Relaxed structures: Fm-3m Pt(111) on I41/amd CaCrO4(100)

14 cells of Pt(111) on 2 of CaCrO4(100), with [2-31] along [010]; the film is strained by −1.9% and −2.0% in the plane and +2.8% along its normal. The learned potential PET-MAD placed the film on the substrate, for up to three pairs of terminations. DFT then relaxed up to 6 Å on each side of the interface, with the rest of the substrate held and the rest of the film rigid, and the same atoms of each slab alone.

The interface (Ca20Cr20O80Pt84), relaxed in r2SCAN+rVV10:
204
Lattice="0 7.2173 0 -12.5123 0 0 0 0 44.8" pbc="T T F"
O -9.941 3.602 7.053
O -3.684 3.602 7.053
O -10.39 7.202 7.053
O -4.134 7.202 7.053
O -8.338 1.289 8.227
O -2.082 1.289 8.227
O -11.992 2.297 8.23
O -5.735 2.297 8.23
O -11.995 4.896 8.24
O -5.739 4.896 8.24
O -8.335 5.907 8.243
O -2.079 5.907 8.243
Cr -10.974 3.598 8.283
Cr -4.718 3.598 8.283
Cr -9.357 7.206 8.282
Cr -3.1 7.206 8.282
Ca -7.874 3.598 8.403
Ca -1.618 3.598 8.403
Ca -12.459 7.207 8.402
Ca -6.203 7.207 8.402
O -10.006 3.594 9.623
O -3.75 3.594 9.623
O -10.325 7.212 9.622
O -4.069 7.212 9.622
O -6.808 0.003 10.631
O -0.552 0.003 10.631
O -7.263 3.6 10.631
O -1.007 3.6 10.631
O -8.81 1.297 11.934
O -2.554 1.297 11.934
O -11.522 2.306 11.941
O -5.266 2.306 11.941
Ca -9.397 3.607 11.91
Cr -6.262 3.605 11.931
Ca -3.14 3.607 11.91
Cr -0.006 3.605 11.931
O -11.525 4.906 11.931
O -5.269 4.906 11.931
O -8.805 5.914 11.931
O -2.548 5.914 11.931
Ca -10.934 7.215 11.908
Cr -7.812 7.216 11.93
Ca -4.678 7.215 11.908
Cr -1.556 7.216 11.93
O -6.811 0 13.224
O -0.554 0 13.224
O -7.266 3.609 13.224
O -1.01 3.609 13.224
O -10.394 0 14.214
O -4.138 0 14.214
O -9.939 3.609 14.214
O -3.683 3.609 14.214
Cr -9.384 0 15.523
Ca -6.256 0 15.523
Cr -3.128 0 15.523
Ca 0 0 15.523
O -8.375 1.309 15.523
O -2.119 1.309 15.523
O -11.958 2.299 15.523
O -5.702 2.299 15.523
Cr -10.948 3.609 15.523
Ca -7.82 3.609 15.523
Cr -4.692 3.609 15.523
Ca -1.564 3.609 15.523
O -11.958 4.918 15.523
O -5.702 4.918 15.523
O -8.375 5.908 15.523
O -2.119 5.908 15.523
O -10.394 0 16.833
O -4.138 0 16.833
O -9.939 3.609 16.833
O -3.683 3.609 16.833
O -6.811 0 17.823
O -0.554 0 17.823
O -7.266 3.609 17.823
O -1.01 3.609 17.823
Ca -10.947 0.008 19.115
Cr -1.558 0.014 19.118
O -8.814 1.292 19.126
O -2.554 1.313 19.102
O -11.52 2.322 19.13
O -5.267 2.3 19.105
Ca -9.388 3.605 19.116
Cr -6.264 3.598 19.119
Ca -3.126 3.617 19.121
Cr -0.005 3.623 19.121
O -11.522 4.922 19.094
O -5.267 4.9 19.132
O -8.813 5.909 19.096
O -2.556 5.93 19.133
Cr -7.816 7.207 19.12
Ca -4.696 7.213 19.121
O -0.553 0.035 20.416
O -7.27 3.58 20.416
O -0.995 3.646 20.431
O -6.829 7.189 20.431
O -4.119 0.09 21.393
O -3.707 3.54 21.394
O -9.998 3.713 21.386
O -10.341 7.135 21.386
O -5.793 4.937 22.544
O -8.318 1.31 22.625
O -12.023 2.324 22.628
Cr -4.761 3.658 22.648
O -2.036 5.914 22.552
Cr -3.067 7.194 22.649
Ca -12.494 0.004 22.694
Cr -9.37 0.048 22.703
Ca -6.229 0.02 22.733
Cr -10.97 3.587 22.702
Ca -7.847 3.63 22.693
Ca -1.599 3.614 22.733
O -2.108 1.308 22.831
O -5.72 2.327 22.835
O -11.916 4.917 22.95
O -8.425 5.936 22.954
O -10.475 0.253 23.93
O -9.866 3.385 23.93
O -3.769 3.846 23.96
O -4.064 7.013 23.96
Pt -0.8 0.02 25.966
Pt -10.617 0.539 25.976
Pt -7.914 1.059 25.986
Pt -5.283 1.6 26.046
Pt -2.558 2.068 26.045
Pt -12.438 2.609 25.988
Pt -9.729 3.134 25.977
Pt -7.039 3.647 25.965
Pt -4.354 4.159 25.979
Pt -1.659 4.661 25.997
Pt -11.547 5.192 26.03
Pt -8.805 5.695 26.028
Pt -6.182 6.223 25.999
Pt -3.482 6.73 25.979
Pt -11.436 1.588 28.314
Pt -8.792 2.161 28.316
Pt -5.18 5.186 28.318
Pt -2.539 5.779 28.318
Pt -6.988 0.067 28.383
Pt -4.316 0.589 28.379
Pt -1.613 1.11 28.389
Pt -6.105 2.637 28.392
Pt -3.402 3.163 28.381
Pt -0.729 3.675 28.383
Pt -10.569 4.196 28.357
Pt -7.872 4.714 28.382
Pt -12.359 6.25 28.385
Pt -9.661 6.774 28.359
Pt -0.623 0.144 30.698
Pt -10.461 0.661 30.683
Pt -7.783 1.182 30.688
Pt -5.099 1.681 30.723
Pt -2.418 2.212 30.718
Pt -12.242 2.712 30.688
Pt -9.56 3.237 30.68
Pt -6.883 3.758 30.698
Pt -4.206 4.271 30.695
Pt -1.525 4.788 30.681
Pt -11.353 5.285 30.713
Pt -8.676 5.825 30.708
Pt -5.987 6.323 30.682
Pt -3.302 6.843 30.691
Pt -6.55 0.391 33.033
Pt -3.868 0.906 33.033
Pt -1.187 1.422 33.033
Pt -11.018 1.937 33.033
Pt -8.337 2.453 33.033
Pt -5.656 2.968 33.033
Pt -2.975 3.484 33.033
Pt -0.293 3.999 33.033
Pt -10.125 4.515 33.033
Pt -7.443 5.03 33.033
Pt -4.762 5.546 33.033
Pt -2.081 6.061 33.033
Pt -11.912 6.577 33.033
Pt -9.231 7.092 33.033
Pt -2.38 0.388 35.35
Pt -12.211 0.903 35.35
Pt -9.53 1.419 35.35
Pt -6.848 1.934 35.35
Pt -4.167 2.45 35.35
Pt -1.486 2.965 35.35
Pt -11.317 3.481 35.35
Pt -8.636 3.996 35.35
Pt -5.955 4.512 35.35
Pt -3.273 5.027 35.35
Pt -0.592 5.543 35.35
Pt -10.423 6.058 35.35
Pt -7.742 6.574 35.35
Pt -5.061 7.089 35.35
Pt -10.724 0.39 37.708
Pt -8.042 0.905 37.708
Pt -5.361 1.421 37.708
Pt -2.68 1.936 37.708
Pt 0.001 2.452 37.708
Pt -9.83 2.967 37.708
Pt -7.149 3.483 37.708
Pt -4.468 3.998 37.708
Pt -1.786 4.514 37.708
Pt -11.617 5.029 37.708
Pt -8.936 5.545 37.708
Pt -6.255 6.06 37.708
Pt -3.574 6.576 37.708
Pt -0.893 7.091 37.708

The strained slab of Fm-3m Pt(111) alone (Pt84), relaxed in r2SCAN+rVV10:
84
Lattice="0 7.2173 0 -12.5123 0 0 0 0 25.6" pbc="T T F"
Pt -10.938 0.333 6.986
Pt -8.257 0.848 6.986
Pt -5.575 1.364 6.986
Pt -2.894 1.879 6.986
Pt -0.213 2.395 6.986
Pt -10.044 2.91 6.986
Pt -7.363 3.426 6.986
Pt -4.682 3.942 6.986
Pt -2.001 4.457 6.986
Pt -11.832 4.972 6.986
Pt -9.15 5.488 6.986
Pt -6.469 6.003 6.986
Pt -3.788 6.519 6.986
Pt -1.107 7.035 6.986
Pt -7.09 0.032 9.335
Pt -4.409 0.548 9.335
Pt -1.727 1.063 9.335
Pt -11.558 1.579 9.335
Pt -8.877 2.094 9.335
Pt -6.196 2.61 9.335
Pt -3.515 3.125 9.335
Pt -0.833 3.641 9.335
Pt -10.665 4.156 9.335
Pt -7.983 4.672 9.335
Pt -5.302 5.187 9.335
Pt -2.621 5.703 9.335
Pt -12.452 6.218 9.335
Pt -9.771 6.734 9.335
Pt -0.703 0.127 11.659
Pt -10.534 0.643 11.659
Pt -7.853 1.159 11.659
Pt -5.171 1.674 11.659
Pt -2.49 2.19 11.659
Pt -12.321 2.705 11.659
Pt -9.64 3.221 11.659
Pt -6.959 3.736 11.659
Pt -4.278 4.252 11.659
Pt -1.597 4.767 11.659
Pt -11.428 5.283 11.659
Pt -8.746 5.798 11.659
Pt -6.065 6.314 11.659
Pt -3.384 6.829 11.659
Pt -6.724 0.303 14.004
Pt -4.043 0.819 14.004
Pt -1.361 1.334 14.004
Pt -11.192 1.85 14.004
Pt -8.511 2.365 14.004
Pt -5.83 2.881 14.004
Pt -3.149 3.396 14.004
Pt -0.468 3.912 14.004
Pt -10.299 4.427 14.004
Pt -7.617 4.943 14.004
Pt -4.936 5.458 14.004
Pt -2.255 5.974 14.004
Pt -12.086 6.489 14.004
Pt -9.405 7.005 14.004
Pt -2.554 0.3 16.321
Pt -12.385 0.816 16.321
Pt -9.704 1.331 16.321
Pt -7.022 1.847 16.321
Pt -4.341 2.362 16.321
Pt -1.66 2.878 16.321
Pt -11.491 3.393 16.321
Pt -8.81 3.909 16.321
Pt -6.129 4.424 16.321
Pt -3.447 4.94 16.321
Pt -0.766 5.455 16.321
Pt -10.597 5.971 16.321
Pt -7.916 6.487 16.321
Pt -5.235 7.002 16.321
Pt -10.898 0.302 18.679
Pt -8.216 0.818 18.679
Pt -5.535 1.333 18.679
Pt -2.854 1.849 18.679
Pt -0.173 2.364 18.679
Pt -10.004 2.88 18.679
Pt -7.323 3.395 18.679
Pt -4.642 3.911 18.679
Pt -1.96 4.426 18.679
Pt -11.791 4.942 18.679
Pt -9.11 5.457 18.679
Pt -6.429 5.973 18.679
Pt -3.748 6.489 18.679
Pt -1.067 7.004 18.679
